Relaxed structures from a DFT study of C substituting for Si at the coincidence interface of Si-terminated CoSi2(111) with Ti(0001)

They can include metastable forms and reference structures, such as a clean host or a free molecule. Learned potentials proposed many of the starting structures, and made any amorphous part.

A slab (Co35Si70Ti48, net moment 16.6 μB), relaxed in r2SCAN with the first 33 atoms held:
153
Lattice="9.3964 3.255 0 -7.5171 6.51 0 0 0 35.7" pbc="T T F"
Ti -2.58 3.977 13.349
Ti -0.26 5.552 13.349
Ti -2.784 6.773 13.349
Ti 3.94 2.814 13.506
Ti 2.346 4.963 13.506
Ti 5.004 5.27 13.506
Ti 0.183 2.941 13.698
Ti -5.062 4.899 13.698
Ti -0.744 8.462 13.698
Ti 1.878 1.007 14.305
Ti 7.6 4.387 14.305
Ti 1.812 7.653 14.305
Si -1.721 3.299 15.64
Si 1.962 3.299 15.58
Si 5.573 3.314 15.58
Si -3.801 6.369 15.64
Si 3.755 6.434 15.58
Si -0.102 6.635 15.64
Si 0.005 0.009 15.672
Co 3.778 2.088 16.165
Co -1.875 5.434 16.181
Co 1.797 5.467 16.165
Co 5.714 5.493 16.165
Co 0.105 2.149 16.272
Co -5.709 5.362 16.272
Co -0.02 8.791 16.272
Si 3.763 4.349 17.016
Si 1.924 1.046 17.115
Si -3.763 4.343 17.086
Si 0.015 4.344 17.086
Si 7.544 4.408 17.115
Si -1.876 7.615 17.086
Si 1.822 7.593 17.115
Ti 4.752 1.669 6.499
Ti 3.767 4.347 6.496
Ti 0.952 4.834 6.499
Ti -1.873 5.431 6.543
Ti 5.591 6.54 6.5
Ti 1.883 2.108 6.627
Ti -0.954 2.659 6.59
Ti 6.648 3.835 6.631
Ti -4.733 6.022 6.588
Ti 2.768 7.1 6.627
Ti 0.067 7.614 6.588
Ti 0.006 0.009 6.835
Ti 3.421 2.731 8.746
Ti -2.203 3.779 8.73
Ti 5.34 4.857 8.748
Ti 2.54 5.454 8.745
Ti -0.276 5.971 8.73
Ti -3.139 6.546 8.729
Ti 6.27 2.171 8.763
Ti 0.63 3.266 8.761
Ti -4.999 4.35 8.762
Ti 1.556 0.587 9.028
Ti 8.127 4.312 9.035
Ti 1.613 8.14 9.027
Ti 4.793 1.746 11.081
Ti 3.765 4.35 11.096
Ti 0.996 4.757 11.081
Ti -1.876 5.434 11.132
Ti 5.501 6.542 11.082
Ti -0.966 2.746 11.265
Ti -4.658 5.994 11.267
Ti 0.002 7.567 11.267
Ti 1.924 2.112 11.48
Ti 6.62 3.877 11.482
Ti 2.744 7.061 11.48
Ti 0.004 0.011 12.127
Si 3.77 2.168 18.545
Si -1.874 5.434 18.546
Si 1.871 5.435 18.545
Si 5.65 5.446 18.545
Si 0.029 2.181 18.59
Si -5.643 5.413 18.59
Si -0.008 8.709 18.59
Co -3.748 4.348 19.35
Co 3.764 4.349 19.28
Co 1.906 1.087 19.363
Co 0.003 4.354 19.35
Co 7.517 4.372 19.363
Co -1.877 7.6 19.35
Co 1.867 7.588 19.363
Si 0.005 0.008 20.119
Si -1.873 3.276 20.13
Si 1.891 3.267 20.111
Si 5.636 3.268 20.111
Si -3.742 6.51 20.13
Si -0.007 6.513 20.13
Si 3.763 6.51 20.111
Si 3.764 4.35 21.619
Si 1.887 1.092 21.662
Si -3.752 4.347 21.656
Si 0.007 4.352 21.657
Si 7.522 4.354 21.662
Si -1.877 7.605 21.657
Si 1.88 7.603 21.662
Co 0.004 0.009 22.416
Co -1.871 3.265 22.428
Co 1.89 3.265 22.409
Co 5.638 3.267 22.409
Co -3.755 6.514 22.427
Co 0.002 6.521 22.428
Co 3.762 6.513 22.409
Si 0.01 2.178 23.174
Si 3.764 2.177 23.172
Si -5.637 5.427 23.174
Si -1.876 5.433 23.181
Si 1.883 5.431 23.172
Si 5.64 5.433 23.172
Si 0 8.692 23.175
Si 0.003 0.006 24.721
Si -1.875 3.262 24.729
Si 1.883 3.261 24.718
Si 5.64 3.261 24.718
Si -3.755 6.514 24.728
Si 0.001 6.516 24.728
Si 3.761 6.514 24.718
Co 0.005 2.176 25.476
Co 3.762 2.175 25.474
Co -5.636 5.427 25.476
Co -1.877 5.43 25.483
Co 1.881 5.429 25.474
Co 5.64 5.43 25.474
Co 0.002 8.687 25.477
Si 1.884 1.087 26.261
Si -3.756 4.342 26.264
Si 0.004 4.343 26.264
Si 3.762 4.343 26.259
Si 7.522 4.344 26.261
Si -1.876 7.6 26.264
Si 1.882 7.598 26.262
Si 0.003 2.174 27.779
Si 3.76 2.174 27.777
Si -5.637 5.429 27.779
Si -1.877 5.429 27.783
Si 1.881 5.43 27.778
Si 5.64 5.429 27.777
Si 0.002 8.685 27.779
Co 1.882 1.087 28.548
Co 3.761 4.343 28.545
Co 7.52 4.343 28.548
Co 1.881 7.597 28.549
Co -3.757 4.342 28.551
Co 0.003 4.342 28.551
Co -1.877 7.599 28.551
Si 0.003 0.003 29.204
Si -1.877 3.257 29.205
Si 1.883 3.257 29.202
Si 5.64 3.259 29.202
Si -3.756 6.512 29.205
Si 0.002 6.513 29.205
Si 3.76 6.512 29.203

A slab (CCo35Si69Ti48, net moment 16.8 μB), relaxed in r2SCAN with the first 33 atoms held:
153
Lattice="9.3964 3.255 0 -7.5171 6.51 0 0 0 35.7" pbc="T T F"
Ti -2.58 3.977 13.349
Ti -0.26 5.552 13.349
Ti -2.784 6.773 13.349
Ti 3.94 2.814 13.506
Ti 2.346 4.963 13.506
Ti 5.004 5.27 13.506
Ti 0.183 2.941 13.698
Ti -5.062 4.899 13.698
Ti -0.744 8.462 13.698
Ti 1.878 1.007 14.305
Ti 7.6 4.387 14.305
Ti 1.812 7.653 14.305
Si -1.721 3.299 15.64
Si 1.962 3.299 15.58
Si 5.573 3.314 15.58
Si -3.801 6.369 15.64
Si 3.755 6.434 15.58
Si -0.102 6.635 15.64
Si 0.005 0.009 15.672
Co 3.778 2.088 16.165
Co -1.875 5.434 16.181
Co 1.797 5.467 16.165
Co 5.714 5.493 16.165
Co 0.105 2.149 16.272
Co -5.709 5.362 16.272
Co -0.02 8.791 16.272
Si 3.763 4.349 17.016
Si 1.924 1.046 17.115
Si -3.763 4.343 17.086
Si 0.015 4.344 17.086
Si 7.544 4.408 17.115
Si -1.876 7.615 17.086
Si 1.822 7.593 17.115
Ti -0.916 2.687 6.389
Ti 6.633 3.796 6.39
Ti 4.739 1.667 6.517
Ti 3.726 4.3 6.5
Ti 0.958 4.83 6.52
Ti -1.843 5.486 6.506
Ti 5.633 6.498 6.498
Ti 1.866 2.076 6.639
Ti -4.721 6.003 6.599
Ti 2.772 7.078 6.62
Ti 0.089 7.625 6.59
Ti -7.464 6.467 6.768
C -2.415 2.107 7.637
Ti -0.259 5.985 8.739
Ti -3.13 6.527 8.736
Ti 3.392 2.691 8.783
Ti 0.669 3.262 8.794
Ti -2.151 3.808 8.768
Ti -5.03 4.358 8.793
Ti 5.362 4.774 8.799
Ti 2.556 5.455 8.759
Ti -1.233 8.652 8.765
Ti 1.544 0.569 9.043
Ti 8.143 4.298 9.049
Ti 1.621 8.137 9.032
Ti 4.786 1.744 11.081
Ti 3.75 4.346 11.103
Ti 0.999 4.777 11.083
Ti -1.865 5.441 11.136
Ti 5.522 6.534 11.07
Ti -0.948 2.741 11.239
Ti -4.645 5.995 11.264
Ti 0.006 7.577 11.271
Ti 6.618 3.849 11.446
Ti 1.906 2.11 11.479
Ti 2.761 7.063 11.474
Ti 0.006 0.012 12.118
Si 3.77 2.166 18.546
Si -1.874 5.433 18.546
Si 1.873 5.435 18.545
Si 5.651 5.444 18.546
Si 0.03 2.181 18.592
Si -5.644 5.413 18.59
Si -0.008 8.706 18.59
Co -3.752 4.348 19.347
Co 3.764 4.348 19.282
Co 0.005 4.355 19.348
Co 1.906 1.086 19.364
Co 7.518 4.367 19.361
Co -1.877 7.598 19.351
Co 1.867 7.588 19.365
Si 0.005 0.006 20.123
Si -1.873 3.276 20.121
Si 1.892 3.267 20.113
Si 5.636 3.265 20.113
Si -3.743 6.509 20.132
Si -0.007 6.512 20.135
Si 3.762 6.509 20.115
Si 3.766 4.348 21.62
Si 1.887 1.091 21.663
Si -3.754 4.345 21.652
Si 7.525 4.348 21.658
Si 0.01 4.352 21.652
Si -1.876 7.601 21.657
Si 1.881 7.601 21.665
Co 0.006 0.006 22.424
Co -1.87 3.262 22.408
Co 1.892 3.266 22.413
Co 5.641 3.263 22.413
Co -3.756 6.512 22.43
Co 0.003 6.52 22.436
Co 3.761 6.511 22.418
Si 0.009 2.179 23.166
Si 3.765 2.175 23.178
Si -5.635 5.425 23.186
Si -1.875 5.427 23.172
Si 1.883 5.429 23.183
Si 5.645 5.432 23.163
Si 0.002 8.69 23.186
Si -1.874 3.26 24.7
Si 1.891 3.26 24.718
Si 5.641 3.255 24.718
Si -7.506 6.509 24.728
Si -3.755 6.518 24.727
Si 0.005 6.523 24.737
Si 3.757 6.511 24.726
Co 0.009 2.177 25.462
Co 3.765 2.174 25.489
Co -5.624 5.423 25.498
Co -1.878 5.428 25.47
Co 1.877 5.423 25.496
Co 5.644 5.425 25.462
Co 0.003 8.695 25.5
Si -0.007 4.338 26.25
Si 7.528 4.356 26.248
Si 1.881 1.086 26.26
Si -3.745 4.332 26.251
Si 3.765 4.348 26.258
Si -1.87 7.595 26.263
Si 1.884 7.596 26.254
Si 0.019 2.166 27.752
Si 3.764 2.173 27.785
Si -5.593 5.399 27.8
Si -1.876 5.444 27.759
Si 1.839 5.406 27.799
Si 5.63 5.419 27.753
Si 0.008 8.734 27.801
Co 1.889 1.075 28.549
Co -3.707 4.31 28.527
Co -0.045 4.314 28.526
Co 3.752 4.345 28.546
Co 7.527 4.401 28.526
Co 1.882 7.596 28.529
Co -1.868 7.608 28.552
Si 1.891 3.254 29.17
Si 5.638 3.256 29.173
Si -3.754 6.518 29.174
Si 0.018 6.525 29.159
Si 3.742 6.518 29.157
Si 1.891 9.745 29.159

A slab (CCo35Si69Ti48, net moment 16.5 μB), relaxed in r2SCAN with the first 33 atoms held:
153
Lattice="9.3964 3.255 0 -7.5171 6.51 0 0 0 35.7" pbc="T T F"
Ti -2.58 3.977 13.349
Ti -0.26 5.552 13.349
Ti -2.784 6.773 13.349
Ti 3.94 2.814 13.506
Ti 2.346 4.963 13.506
Ti 5.004 5.27 13.506
Ti 0.183 2.941 13.698
Ti -5.062 4.899 13.698
Ti -0.744 8.462 13.698
Ti 1.878 1.007 14.305
Ti 7.6 4.387 14.305
Ti 1.812 7.653 14.305
Si -1.721 3.299 15.64
Si 1.962 3.299 15.58
Si 5.573 3.314 15.58
Si -3.801 6.369 15.64
Si 3.755 6.434 15.58
Si -0.102 6.635 15.64
Si 0.005 0.009 15.672
Co 3.778 2.088 16.165
Co -1.875 5.434 16.181
Co 1.797 5.467 16.165
Co 5.714 5.493 16.165
Co 0.105 2.149 16.272
Co -5.709 5.362 16.272
Co -0.02 8.791 16.272
Si 3.763 4.349 17.016
Si 1.924 1.046 17.115
Si -3.763 4.343 17.086
Si 0.015 4.344 17.086
Si 7.544 4.408 17.115
Si -1.876 7.615 17.086
Si 1.822 7.593 17.115
Ti 4.743 1.663 6.499
Ti 3.76 4.34 6.507
Ti 0.947 4.827 6.5
Ti -1.882 5.427 6.534
Ti 5.584 6.535 6.502
Ti 1.876 2.101 6.63
Ti -0.958 2.657 6.592
Ti 6.641 3.833 6.628
Ti -4.744 6.014 6.592
Ti 2.76 7.091 6.624
Ti 0.058 7.611 6.586
Ti -0.001 0.004 6.835
Ti -2.211 3.779 8.728
Ti -0.288 5.965 8.724
Ti -3.145 6.538 8.726
Ti 6.26 2.168 8.759
Ti 3.412 2.72 8.753
Ti 0.625 3.261 8.765
Ti -5.01 4.341 8.764
Ti 5.335 4.853 8.752
Ti 2.528 5.451 8.75
Ti 1.546 0.581 9.033
Ti 8.119 4.309 9.031
Ti 1.602 8.133 9.02
Ti 4.793 1.743 11.082
Ti 3.762 4.348 11.1
Ti 0.99 4.759 11.082
Ti -1.877 5.433 11.13
Ti 5.5 6.543 11.082
Ti -0.971 2.744 11.266
Ti -4.657 5.995 11.267
Ti 0.001 7.561 11.266
Ti 1.92 2.113 11.48
Ti 6.619 3.872 11.481
Ti 2.744 7.064 11.479
Ti 0.003 0.011 12.13
Si 3.769 2.167 18.545
Si -1.874 5.434 18.546
Si 1.871 5.435 18.545
Si 5.65 5.445 18.546
Si 0.03 2.182 18.591
Si -5.644 5.412 18.59
Si -0.008 8.708 18.591
Co -3.75 4.348 19.349
Co 3.763 4.348 19.28
Co 0.003 4.355 19.348
Co -1.877 7.599 19.35
Co 1.906 1.086 19.362
Co 7.519 4.371 19.363
Co 1.867 7.587 19.364
Si 0.005 0.006 20.12
Si -1.873 3.277 20.125
Si 1.891 3.267 20.109
Si 5.636 3.267 20.109
Si -3.743 6.51 20.127
Si -0.007 6.513 20.133
Si 3.762 6.509 20.113
Si 3.766 4.349 21.62
Si 1.885 1.091 21.66
Si -3.759 4.343 21.656
Si 7.525 4.347 21.662
Si 0.005 4.354 21.653
Si -1.877 7.603 21.656
Si 1.88 7.6 21.665
Co 0.008 0.003 22.42
Co -1.875 3.261 22.418
Co 1.891 3.268 22.407
Co 5.64 3.263 22.408
Co -3.76 6.512 22.424
Co 0.001 6.524 22.433
Co 3.758 6.509 22.415
Si 0.008 2.177 23.161
Si 3.764 2.178 23.167
Si -5.635 5.422 23.189
Si -1.877 5.431 23.169
Si 1.879 5.43 23.185
Si 5.64 5.43 23.175
Si 0.004 8.695 23.192
Si -1.874 3.266 24.712
Si 1.884 3.262 24.709
Si 5.643 3.264 24.712
Si -7.493 6.503 24.722
Si -3.756 6.519 24.717
Si 0 6.54 24.731
Si 3.747 6.497 24.722
Co 0.008 2.169 25.454
Co 3.761 2.176 25.472
Co -5.613 5.405 25.503
Co -1.88 5.443 25.466
Co 1.849 5.421 25.499
Co 5.642 5.428 25.485
Co 0.014 8.71 25.508
Si 1.895 1.073 26.249
Si 3.736 4.339 26.237
Si -3.733 4.339 26.271
Si -0.021 4.331 26.264
Si 7.535 4.361 26.267
Si -1.872 7.628 26.254
Si 1.888 7.591 26.272
Si 0.08 2.147 27.718
Si 5.602 5.405 27.742
Si -1.853 5.532 27.725
Si 3.761 2.186 27.779
Si -5.566 5.392 27.813
Si 1.802 5.383 27.811
Si 0.033 8.747 27.819
Co 1.899 1.064 28.536
Co 3.742 4.362 28.519
Co 1.911 7.575 28.549
Co -1.855 7.657 28.547
Co -3.535 4.272 28.608
Co -0.145 4.265 28.556
Co 7.561 4.546 28.606
C -2.348 2.973 28.911
Si 1.883 3.262 29.191
Si 5.66 3.309 29.212
Si -3.738 6.521 29.203
Si 0.02 6.522 29.189
Si 3.812 6.531 29.201
Si 1.892 9.747 29.187

A slab (CCo35Si69Ti48, net moment 16.5 μB), relaxed in r2SCAN with the first 33 atoms held:
153
Lattice="9.3964 3.255 0 -7.5171 6.51 0 0 0 35.7" pbc="T T F"
Ti -2.58 3.977 13.349
Ti -0.26 5.552 13.349
Ti -2.784 6.773 13.349
Ti 3.94 2.814 13.506
Ti 2.346 4.963 13.506
Ti 5.004 5.27 13.506
Ti 0.183 2.941 13.698
Ti -5.062 4.899 13.698
Ti -0.744 8.462 13.698
Ti 1.878 1.007 14.305
Ti 7.6 4.387 14.305
Ti 1.812 7.653 14.305
Si -1.721 3.299 15.64
Si 1.962 3.299 15.58
Si 5.573 3.314 15.58
Si -3.801 6.369 15.64
Si 3.755 6.434 15.58
Si -0.102 6.635 15.64
Si 0.005 0.009 15.672
Co 3.778 2.088 16.165
Co -1.875 5.434 16.181
Co 1.797 5.467 16.165
Co 5.714 5.493 16.165
Co 0.105 2.149 16.272
Co -5.709 5.362 16.272
Co -0.02 8.791 16.272
Si 3.763 4.349 17.016
Si 1.924 1.046 17.115
Si -3.763 4.343 17.086
Si 0.015 4.344 17.086
Si 7.544 4.408 17.115
Si -1.876 7.615 17.086
Si 1.822 7.593 17.115
Ti 4.736 1.659 6.498
Ti 3.753 4.336 6.507
Ti 0.94 4.824 6.499
Ti -1.889 5.425 6.534
Ti 5.576 6.532 6.501
Ti 1.869 2.097 6.632
Ti -0.965 2.655 6.592
Ti 6.634 3.83 6.626
Ti -4.751 6.011 6.594
Ti 2.754 7.088 6.625
Ti 0.053 7.608 6.584
Ti 9.389 3.256 6.835
Ti -2.218 3.777 8.727
Ti 2.521 5.448 8.748
Ti -0.293 5.963 8.723
Ti -3.151 6.536 8.728
Ti 3.406 2.717 8.753
Ti 0.618 3.26 8.765
Ti 5.329 4.85 8.751
Ti 4.38 7.593 8.765
Ti -1.263 8.676 8.757
Ti 1.539 0.578 9.035
Ti 8.113 4.308 9.028
Ti 1.597 8.131 9.02
Ti 4.791 1.743 11.081
Ti 3.759 4.347 11.1
Ti 0.987 4.758 11.082
Ti -1.879 5.432 11.13
Ti 5.499 6.541 11.082
Ti -0.974 2.742 11.266
Ti -4.659 5.994 11.267
Ti -0.003 7.56 11.265
Ti 1.919 2.112 11.479
Ti 6.618 3.871 11.482
Ti 2.742 7.062 11.479
Ti 0.004 0.01 12.129
Si 3.77 2.165 18.544
Si -1.873 5.438 18.547
Si 1.873 5.435 18.544
Si 5.655 5.442 18.547
Si 0.028 2.182 18.59
Si -5.645 5.41 18.593
Si -0.007 8.709 18.592
Co -3.747 4.347 19.342
Co 3.768 4.346 19.277
Co 0.002 4.359 19.347
Co 1.903 1.083 19.36
Co 7.523 4.368 19.369
Co -1.876 7.606 19.354
Co 1.864 7.585 19.367
Si 0.006 0.002 20.134
Si -1.873 3.277 20.127
Si 1.891 3.267 20.096
Si 5.641 3.271 20.125
Si -3.742 6.51 20.123
Si -0.012 6.516 20.145
Si 3.765 6.509 20.106
Si -3.75 4.346 21.642
Si 0.005 4.348 21.646
Si 3.766 4.353 21.607
Si 1.895 1.09 21.651
Si 7.553 4.345 21.667
Si -1.878 7.632 21.659
Si 1.864 7.586 21.665
Co -1.867 3.264 22.426
Co 1.892 3.265 22.388
Co 5.652 3.303 22.441
Co -3.75 6.518 22.419
Co 3.761 6.51 22.405
Co -7.481 6.492 22.451
Co -0.03 6.514 22.46
Si 3.771 2.198 23.149
Si 0.025 2.167 23.157
Si -5.611 5.415 23.201
Si -1.889 5.426 23.205
Si 1.866 5.425 23.151
Si 5.644 5.452 23.197
Si 0.003 8.695 23.176
Si -1.823 3.228 24.679
Si 1.888 3.263 24.692
Si 5.661 3.344 24.747
Si 3.699 6.485 24.66
Si -3.74 6.592 24.669
Si -7.438 6.464 24.75
Si -0.071 6.491 24.757
Co 0.033 2.142 25.462
Co 3.787 2.22 25.456
Co 1.84 5.428 25.458
Co 0.013 8.692 25.475
C -3.723 4.332 25.627
Co -5.402 5.308 25.561
Co -2.073 5.318 25.568
Co 5.633 5.664 25.561
Si 1.918 1.088 26.234
Si -0.007 4.323 26.239
Si 3.752 4.37 26.234
Si 7.53 4.352 26.241
Si -1.872 7.609 26.24
Si 1.894 7.598 26.238
Co -3.745 4.344 27.488
Si 0.037 2.166 27.763
Si 3.767 2.204 27.759
Si 5.648 5.342 27.815
Si 1.869 5.414 27.761
Si -5.698 5.477 27.809
Si -1.789 5.471 27.819
Si 0.013 8.687 27.779
Co 1.887 1.076 28.533
Co 3.783 4.348 28.535
Co 0.004 4.358 28.54
Co 7.506 4.351 28.542
Co -1.86 7.579 28.54
Co 1.91 7.62 28.538
Si -1.881 3.268 28.997
Si -3.747 6.501 28.993
Si 3.787 6.525 28.989
Si -0.026 0.027 29.201
Si 5.65 3.219 29.198
Si 1.89 3.26 29.195
Si 0.049 6.544 29.198

A slab (CCo35Si69Ti48, net moment 16.5 μB), relaxed in r2SCAN with the first 33 atoms held:
153
Lattice="9.3964 3.255 0 -7.5171 6.51 0 0 0 35.7" pbc="T T F"
Ti -2.58 3.977 13.349
Ti -0.26 5.552 13.349
Ti -2.784 6.773 13.349
Ti 3.94 2.814 13.506
Ti 2.346 4.963 13.506
Ti 5.004 5.27 13.506
Ti 0.183 2.941 13.698
Ti -5.062 4.899 13.698
Ti -0.744 8.462 13.698
Ti 1.878 1.007 14.305
Ti 7.6 4.387 14.305
Ti 1.812 7.653 14.305
Si -1.721 3.299 15.64
Si 1.962 3.299 15.58
Si 5.573 3.314 15.58
Si -3.801 6.369 15.64
Si 3.755 6.434 15.58
Si -0.102 6.635 15.64
Si 0.005 0.009 15.672
Co 3.778 2.088 16.165
Co -1.875 5.434 16.181
Co 1.797 5.467 16.165
Co 5.714 5.493 16.165
Co 0.105 2.149 16.272
Co -5.709 5.362 16.272
Co -0.02 8.791 16.272
Si 3.763 4.349 17.016
Si 1.924 1.046 17.115
Si -3.763 4.343 17.086
Si 0.015 4.344 17.086
Si 7.544 4.408 17.115
Si -1.876 7.615 17.086
Si 1.822 7.593 17.115
Ti 4.739 1.668 6.498
Ti 3.756 4.345 6.508
Ti 0.945 4.833 6.499
Ti -1.885 5.432 6.531
Ti 5.58 6.54 6.503
Ti 1.873 2.105 6.63
Ti -0.961 2.663 6.591
Ti 6.637 3.838 6.625
Ti -4.748 6.018 6.592
Ti 2.757 7.095 6.624
Ti 0.055 7.617 6.585
Ti -0.004 0.009 6.835
Ti -2.215 3.784 8.727
Ti -0.292 5.969 8.722
Ti -3.148 6.542 8.725
Ti 6.256 2.173 8.758
Ti 3.409 2.723 8.753
Ti 0.622 3.266 8.763
Ti -5.015 4.345 8.765
Ti 5.332 4.857 8.751
Ti 2.523 5.456 8.752
Ti 1.541 0.585 9.034
Ti 8.115 4.315 9.027
Ti 1.598 8.137 9.019
Ti 4.792 1.744 11.082
Ti 3.761 4.348 11.101
Ti 0.987 4.761 11.082
Ti -1.879 5.435 11.129
Ti 5.498 6.543 11.083
Ti -0.973 2.745 11.266
Ti -4.658 5.996 11.266
Ti -0.001 7.561 11.265
Ti 1.918 2.115 11.479
Ti 6.619 3.873 11.479
Ti 2.743 7.066 11.479
Ti 0.003 0.013 12.131
Si 3.766 2.167 18.544
Si -1.872 5.43 18.543
Si 1.871 5.439 18.547
Si 5.651 5.44 18.547
Si 0.027 2.182 18.594
Si -5.639 5.415 18.591
Si -0.006 8.709 18.59
Co -3.744 4.342 19.347
Co 3.757 4.346 19.283
Co 0.005 4.354 19.346
Co -1.877 7.599 19.342
Co 1.902 1.089 19.365
Co 7.519 4.365 19.363
Co 1.872 7.598 19.367
Si 0.005 0.013 20.147
Si -1.869 3.272 20.138
Si 1.887 3.266 20.131
Si 5.633 3.264 20.102
Si -3.743 6.508 20.113
Si -0.004 6.516 20.113
Si 3.764 6.509 20.102
Si -3.728 4.335 21.649
Si 3.752 4.338 21.622
Si 0.013 4.352 21.646
Si -1.878 7.604 21.644
Si 1.888 1.091 21.658
Si 7.526 4.348 21.656
Si 1.89 7.634 21.667
Co -1.843 3.246 22.443
Co 5.638 3.263 22.401
Co -3.759 6.509 22.403
Co 0.009 6.529 22.402
Co 3.775 6.518 22.393
Co 0.01 0.049 22.475
Co 1.869 3.247 22.451
Si -1.87 5.435 23.143
Si 1.895 5.443 23.131
Si 3.767 2.164 23.176
Si -5.629 5.423 23.186
Si 5.642 5.428 23.16
Si 0.003 8.697 23.177
Si 0.012 2.189 23.293
Si -1.857 3.244 24.717
Si 1.903 3.235 24.735
Si 5.629 3.229 24.692
Si -3.76 6.493 24.693
Si 3.795 6.518 24.703
Si 0.015 6.556 24.683
Si 0.014 0.042 24.759
Co -1.888 5.429 25.436
Co 1.914 5.435 25.415
Co 3.769 2.135 25.492
Co -5.656 5.436 25.498
Co 5.667 5.409 25.464
Co 0.008 8.697 25.494
Co 0.016 2.234 25.828
Si 0.021 4.482 26.061
Si -3.771 4.327 26.232
Si 3.789 4.331 26.203
Si 7.487 4.31 26.188
Si -1.846 7.57 26.246
Si 1.933 1.057 26.285
Si 1.876 7.56 26.265
C 0.684 2.151 27.614
Si -1.87 5.331 27.728
Si 1.928 5.275 27.712
Si 3.828 2.04 27.782
Si -5.646 5.319 27.792
Si 5.759 5.339 27.764
Si 0.098 8.754 27.816
Co -0.93 1.435 28.197
Co 0.036 3.861 28.204
Co -3.742 4.259 28.525
Co 3.881 4.265 28.494
Co -1.767 7.487 28.542
Co 1.793 1 28.578
Co 1.83 7.392 28.57
Si 0.023 6.156 29.049
Si 2.028 3.186 29.122
Si 3.772 6.427 29.118
Si 5.596 3.087 29.21
Si -1.909 3.244 29.157
Si -3.738 6.434 29.184
Si 1.984 9.45 29.323
